Relaxed surfaces of ScRuCo2B2 (Cmmm)

Miller indices refer to the conventional cell with roughly a = 4.9 Å, b = 9.0 Å, c = 2.9 Å. A slab's termination, or an adsorbate's site, needn't be the most stable one. Unless it was free, the lattice is the bulk crystal's, which may come from another functional.

A (010) slab (8 B, 8 Co, 4 Ru and 4 Sc atoms), relaxed in r2SCAN with the first 12 atoms held:
24
Lattice="2.9322 0 0 0 4.9241 0 0 0 31.5366" pbc="T T F"
Sc 0 0 12.003
Ru 1.466 2.462 12.003
B 0 2.462 13.579
Co 1.466 1.231 14.28
Co 1.466 3.693 14.28
B 0 0 14.98
Ru 1.466 0 16.556
Sc 0 2.462 16.556
B 0 0 18.132
Co 1.466 1.231 18.833
Co 1.466 3.693 18.833
B 0 2.462 19.533
Ru 1.466 0 7.388
Sc 0 2.462 7.857
B 0 0 8.839
Co 1.466 1.21 9.727
Co 1.466 3.715 9.727
B 0 2.462 10.422
Sc 0 0 21.017
Ru 1.466 2.462 21.118
B 0 2.465 22.692
Co 1.466 1.233 23.411
Co 1.466 3.7 23.408
B 0 0.004 23.624

A (110) slab (12 B, 12 Co, 6 Ru and 6 Sc atoms), relaxed in r2SCAN with the first 12 atoms held:
36
Lattice="2.9322 0 0 0 10.3524 0 0 0 26.4782" pbc="T T F"
Sc 0 1.85 11.781
Co 1.466 4.438 11.781
Sc 0 7.026 11.781
Co 1.466 9.614 11.781
B 0 4.408 13.197
B 0 9.584 13.197
Co 1.466 0.433 13.947
Ru 1.466 3.021 13.947
Co 1.466 5.609 13.947
Ru 1.466 8.197 13.947
B 0 1.635 14.697
B 0 6.811 14.697
Co 1.466 2.088 7.321
Co 1.466 7.264 7.321
Sc 0 4.593 7.767
Sc 0 9.769 7.767
B 0 2.059 8.633
B 0 7.235 8.633
Ru 1.466 0.696 9.617
Co 1.466 3.23 9.609
Ru 1.466 5.873 9.617
Co 1.466 8.406 9.609
B 0 4.459 10.365
B 0 9.635 10.365
Sc 0 4.263 15.992
Sc 0 9.439 15.992
Co 1.466 1.592 16.139
Co 1.466 6.768 16.139
B 0 1.446 17.552
B 0 6.622 17.552
Ru 1.466 5.165 18.207
Ru 1.466 10.341 18.207
Co 1.466 2.566 18.451
Co 1.466 7.742 18.451
B 0 3.813 18.626
B 0 8.989 18.626

A (131) slab (24 B, 24 Co, 12 Ru and 12 Sc atoms), relaxed in r2SCAN:
72
Lattice="5.731 0 0 -1.2303 11.8343 0 0 0 26.5317" pbc="T T F"
Co 2.238 3.009 7.767
B 0.274 3.332 8.309
B 2.805 1.14 8.36
B 1.67 7.272 8.353
Ru 1.305 5.217 8.464
Sc 4.296 5.485 8.51
Ru 0.959 11.007 8.508
Co 4.319 2.387 8.598
Co 3.099 8.544 8.616
Sc 3.762 11.636 8.633
B 1.086 8.872 8.753
Co 0.967 1.598 9.296
Co 0.007 7.366 9.398
B 3.991 7.734 10.224
B 4.881 1.707 10.349
B 0.528 5.711 10.343
Ru -0.657 9.588 10.328
B 0.061 11.601 10.276
Co 3.064 0.803 10.372
Ru -0.16 3.711 10.413
Co 2.249 6.803 10.358
Sc 2.687 3.941 10.475
Sc 2.268 9.971 10.688
Co 4.44 5.943 11.235
Co 5.24 0.008 11.353
B 2.644 6.09 12.221
B 3.405 0.162 12.286
Sc 1.268 2.104 12.271
Ru 4.107 2.174 12.305
B 4.755 4.237 12.33
Co 0.829 5.176 12.304
Sc 0.639 8.121 12.343
Ru 3.488 8.068 12.319
B 4.346 10.034 12.296
Co 0.358 11.028 12.303
Co 2.942 4.317 13.22
Co 2.516 10.266 13.322
Ru 2.581 0.574 14.238
Co 5.101 3.554 14.239
B 1.112 4.548 14.246
Ru 1.97 6.515 14.223
Sc 4.819 6.461 14.199
Co 4.629 9.406 14.238
B 0.703 10.345 14.213
Sc 5.421 0.644 14.271
B 3.283 2.587 14.256
B 2.814 8.493 14.321
Co 1.449 2.74 15.189
Co 1.018 8.639 15.307
Sc 3.19 4.612 15.854
Sc 2.771 10.641 16.067
Ru -0.114 10.871 16.129
B 1.808 1.041 16.193
Co 3.624 1.945 16.171
Ru 0.384 4.995 16.214
Co 3.209 7.779 16.184
B -0.801 8.871 16.199
B 5.397 2.982 16.266
B 1.466 6.848 16.318
Co -0.281 7.216 17.144
Co -0.01 1.15 17.246
B 4.371 5.71 17.79
Co 2.37 0.361 17.944
Sc 1.696 2.946 17.909
Co 2.359 6.038 17.926
Ru 4.5 3.575 18.035
Sc 1.161 9.096 18.032
Ru 4.152 9.365 18.078
B 3.884 1.608 18.182
B 3.788 7.31 18.19
B -0.547 11.25 18.233
Co 3.22 11.574 18.776

A (100) slab (12 B, 12 Co, 6 Ru and 6 Sc atoms, net moment 1.2 μB), relaxed in r2SCAN:
36
Lattice="2.9322 0 0 0 9.1064 0 0 0 29.6723" pbc="T T F"
Co 1.466 2.552 7.479
B 0 1.715 8.426
Ru 1.466 0.068 8.702
Sc 0 4.367 8.908
B 0 7.737 8.935
Co 1.466 6.769 9.782
Co 1.466 2.191 9.954
B 0 6.111 11.085
B 0 2.918 11.159
Ru 1.466 4.519 11.167
Sc 0 9.098 11.2
Co 1.466 6.804 12.323
Co 1.466 2.259 12.414
B 0 1.548 13.641
Sc 0 4.505 13.613
B 0 7.502 13.558
Ru 1.466 9.073 13.617
Co 1.466 6.776 14.79
Co 1.466 2.223 14.882
B 0 6.101 16.031
B 0 2.949 16.114
Ru 1.466 4.52 16.055
Sc 0 9.058 16.059
Co 1.466 2.251 17.349
Co 1.466 6.812 17.259
Sc 0 4.545 18.472
B 0 7.471 18.513
Ru 1.466 9.072 18.505
B 0 1.558 18.587
Co 1.466 6.745 19.718
Co 1.466 2.216 19.89
B 0 3.184 20.737
Sc 0 8.921 20.764
Ru 1.466 4.621 20.971
B 0 6.268 21.246
Co 1.466 7.105 22.194

A (010) slab (32 B, 32 Co, 16 Ru and 16 Sc atoms), relaxed in r2SCAN with the first 48 atoms held:
96
Lattice="5.8644 0 0 0 9.8482 0 0 0 31.5366" pbc="T T F"
Sc 0 0 12.003
Sc 2.932 0 12.003
Ru 1.466 2.462 12.003
Ru 4.398 2.462 12.003
Sc 0 4.924 12.003
Sc 2.932 4.924 12.003
Ru 1.466 7.386 12.003
Ru 4.398 7.386 12.003
B 0 2.462 13.579
B 2.932 2.462 13.579
B 0 7.386 13.579
B 2.932 7.386 13.579
Co 1.466 1.231 14.28
Co 4.398 1.231 14.28
Co 1.466 3.693 14.28
Co 4.398 3.693 14.28
Co 1.466 6.155 14.28
Co 4.398 6.155 14.28
Co 1.466 8.617 14.28
Co 4.398 8.617 14.28
B 0 0 14.98
B 2.932 0 14.98
B 0 4.924 14.98
B 2.932 4.924 14.98
Ru 1.466 0 16.556
Ru 4.398 0 16.556
Sc 0 2.462 16.556
Sc 2.932 2.462 16.556
Ru 1.466 4.924 16.556
Ru 4.398 4.924 16.556
Sc 0 7.386 16.556
Sc 2.932 7.386 16.556
B 0 0 18.132
B 2.932 0 18.132
B 0 4.924 18.132
B 2.932 4.924 18.132
Co 1.466 1.231 18.833
Co 4.398 1.231 18.833
Co 1.466 3.693 18.833
Co 4.398 3.693 18.833
Co 1.466 6.155 18.833
Co 4.398 6.155 18.833
Co 1.466 8.617 18.833
Co 4.398 8.617 18.833
B 0 2.462 19.533
B 2.932 2.462 19.533
B 0 7.386 19.533
B 2.932 7.386 19.533
Ru 1.466 0 7.388
Ru 4.398 0 7.388
Ru 1.466 4.924 7.388
Ru 4.398 4.924 7.388
Sc 0 2.462 7.859
Sc 2.932 2.462 7.859
Sc 0 7.386 7.859
Sc 2.932 7.386 7.859
B 0 0 8.833
B 2.932 0 8.833
B 0 4.924 8.833
B 2.932 4.924 8.833
Co 1.466 1.209 9.727
Co 4.399 1.209 9.727
Co 1.467 3.715 9.727
Co 4.398 3.715 9.727
Co 1.466 6.134 9.727
Co 4.399 6.134 9.727
Co 1.467 8.639 9.727
Co 4.398 8.639 9.727
B 0 2.463 10.422
B 2.932 2.462 10.422
B 0 7.387 10.422
B 2.932 7.386 10.422
Sc 0 0.015 20.932
Sc 0 4.94 20.932
Sc 2.932 4.907 20.931
Sc 2.932 9.831 20.931
Ru 1.466 2.461 21.097
Ru 4.398 2.461 21.097
Ru 1.466 7.385 21.097
Ru 4.398 7.385 21.097
B 0 2.09 22.932
B 2.932 2.831 22.931
B 0 7.014 22.932
B 2.932 7.755 22.931
Co 1.736 1.189 23.231
Co 4.129 1.189 23.231
Co 1.197 3.732 23.231
Co 4.668 3.732 23.231
Co 1.736 6.113 23.231
Co 4.129 6.113 23.231
Co 1.197 8.656 23.231
Co 4.668 8.656 23.231
B 0 0.381 23.482
B 2.932 4.54 23.481
B 0 5.305 23.482
B 2.932 9.464 23.481
